Relaxed surfaces of HfVF6 (Fm-3m)

Miller indices refer to the conventional cell with roughly a = 8.1 Å. A slab's termination, or an adsorbate's site, needn't be the most stable one. Unless it was free, the lattice is the bulk crystal's, which may come from another functional.

A (100) slab (24 F, 4 Hf and 4 V atoms), relaxed in r2SCAN:
32
Lattice="5.7457 0 0 0 5.7457 0 0 0 31.1899" pbc="T T F"
F 0 0 7.509
Hf 0 0 9.417
F 1.429 1.429 9.487
F 4.317 1.429 9.487
F 1.429 4.317 9.487
F 4.317 4.317 9.487
V 2.873 2.873 9.59
F 0 0 11.466
F 2.873 2.873 11.595
V 0 0 13.52
F 1.46 1.46 13.569
F 4.286 1.46 13.569
Hf 2.873 2.873 13.606
F 1.46 4.286 13.569
F 4.286 4.286 13.569
F 0 0 15.592
F 2.873 2.873 15.598
Hf 0 0 17.584
F 1.413 1.413 17.621
F 4.332 1.413 17.621
F 1.413 4.332 17.621
F 4.332 4.332 17.621
V 2.873 2.873 17.67
F 0 0 19.595
F 2.873 2.873 19.724
V 0 0 21.599
F 1.444 1.444 21.703
F 4.301 1.444 21.703
F 1.444 4.301 21.703
F 4.301 4.301 21.703
Hf 2.873 2.873 21.772
F 2.873 2.873 23.681
